Relaxed structures from a DFT study of gaseous GeF4(PMe3); name: tetrafluoro(trimethylphosphine)germanium

They can include metastable forms and fragments. An ion may have rearranged or come apart. Learned potentials proposed many of the starting structures.

The neutral form of GeF4(PMe3) (3 C, 4 F, 1 Ge, 9 H and 1 P atoms, singlet), relaxed in ωB97X-D3(BJ):
18
pbc="F F F"
Ge -1.629 -0.39 1.372
F -2.424 -1.126 -0.012
F -1.691 1.355 1.567
F -2.928 -0.704 2.472
F -0.441 -1.316 2.279
C -0.343 1.093 -1.521
P 0.171 0.042 -0.146
C 1.548 0.875 0.671
C 0.824 -1.482 -0.86
H -1.163 0.595 -2.057
H -0.716 2.044 -1.116
H 0.492 1.284 -2.211
H 1.903 0.24 1.496
H 2.372 1.069 -0.032
H 1.186 1.824 1.092
H 1.173 -2.131 -0.045
H 0.012 -1.996 -1.394
H 1.653 -1.275 -1.553

The cation of GeF4(PMe3) (3 C, 4 F, 1 Ge, 9 H and 1 P atoms, charge +1, doublet), relaxed in ωB97X-D3(BJ):
18
pbc="F F F"
Ge -2.51 -0.562 1.869
F -1.935 -1.383 0.48
F -1.479 0.795 1.968
F -4.102 -0.07 1.629
F -2.318 -1.543 3.225
C -0.463 1.013 -1.251
P 0.689 0.069 -0.263
C 2.081 1.053 0.277
C 1.177 -1.458 -1.053
H -1.312 0.375 -1.536
H -0.821 1.878 -0.675
H 0.052 1.367 -2.161
H 2.735 0.454 0.928
H 2.652 1.384 -0.608
H 1.719 1.933 0.828
H 1.852 -2.022 -0.393
H 0.282 -2.06 -1.267
H 1.7 -1.225 -1.997

The anion of GeF4(PMe3) (3 C, 4 F, 1 Ge, 9 H and 1 P atoms, charge -1, doublet), relaxed in ωB97X-D3(BJ):
18
pbc="F F F"
Ge -0.971 2.767 -0.801
F 0.818 2.304 -0.857
F -1.485 1.358 -1.745
F -1.188 2.161 0.851
F -2.596 3.612 -0.872
C -1.105 -1.443 0.528
P 0.705 -1.763 0.51
C 1.29 -0.319 1.486
C 1.11 -1.18 -1.186
H -1.607 -2.156 -0.144
H -1.493 -1.604 1.546
H -1.345 -0.417 0.21
H 2.391 -0.285 1.46
H 0.891 0.629 1.094
H 0.978 -0.439 2.535
H 2.203 -1.183 -1.32
H 0.676 -1.875 -1.923
H 0.727 -0.165 -1.372

The neutral form of GeF3(PMe3) (3 C, 3 F, 1 Ge, 9 H and 1 P atoms, doublet), relaxed in ωB97X-D3(BJ):
17
pbc="F F F"
Ge -1.64 -0.72 1.634
F -2.81 -1.241 2.849
F -2.727 0.219 0.601
F -0.816 0.529 2.581
C 1.795 -0.5 0.438
P 0.115 -0.109 -0.11
C 0.083 1.67 -0.427
C -0.103 -0.919 -1.713
H 2.546 -0.17 -0.295
H 1.972 0.003 1.4
H 1.887 -1.585 0.592
H -0.917 1.938 -0.794
H 0.248 2.192 0.526
H 0.848 1.97 -1.16
H 0.658 -0.591 -2.438
H -0.036 -2.01 -1.586
H -1.104 -0.675 -2.098

The cation of GeF3(PMe3) (3 C, 3 F, 1 Ge, 9 H and 1 P atoms, charge +1, singlet), relaxed in ωB97X-D3(BJ):
17
pbc="F F F"
Ge -0.438 0.059 3.972
F -1.79 0.053 2.85
F -0.191 -1.423 0.663
F 0.726 0.51 2.704
C 1.756 0.142 -0.288
P 0.049 -0.314 -0.392
C -1.038 1.033 -0.03
C -0.34 -1.06 -1.955
H 1.958 0.93 -1.03
H 1.96 0.519 0.724
H 2.387 -0.733 -0.503
H -2.068 0.658 0.066
H -0.734 1.501 0.914
H -0.979 1.76 -0.855
H -0.172 -0.326 -2.758
H 0.308 -1.934 -2.12
H -1.394 -1.375 -1.963

The anion of GeF3(PMe3) (3 C, 3 F, 1 Ge, 9 H and 1 P atoms, charge -1, singlet), relaxed in ωB97X-D3(BJ):
17
pbc="F F F"
Ge 0.525 0.447 3.227
F 1.126 -1.022 2.33
F 1.127 1.622 1.97
F -1.154 0.352 2.525
C -0.962 -1.472 -0.496
P -0.266 -0.233 -1.662
C -0.907 1.311 -0.895
C 1.472 -0.18 -1.065
H -0.738 -1.216 0.551
H -2.054 -1.526 -0.632
H -0.54 -2.463 -0.726
H -0.46 2.181 -1.402
H -1.999 1.359 -1.034
H -0.674 1.358 0.18
H 1.523 -0.029 0.024
H 1.973 -1.127 -1.324
H 2.006 0.639 -1.572
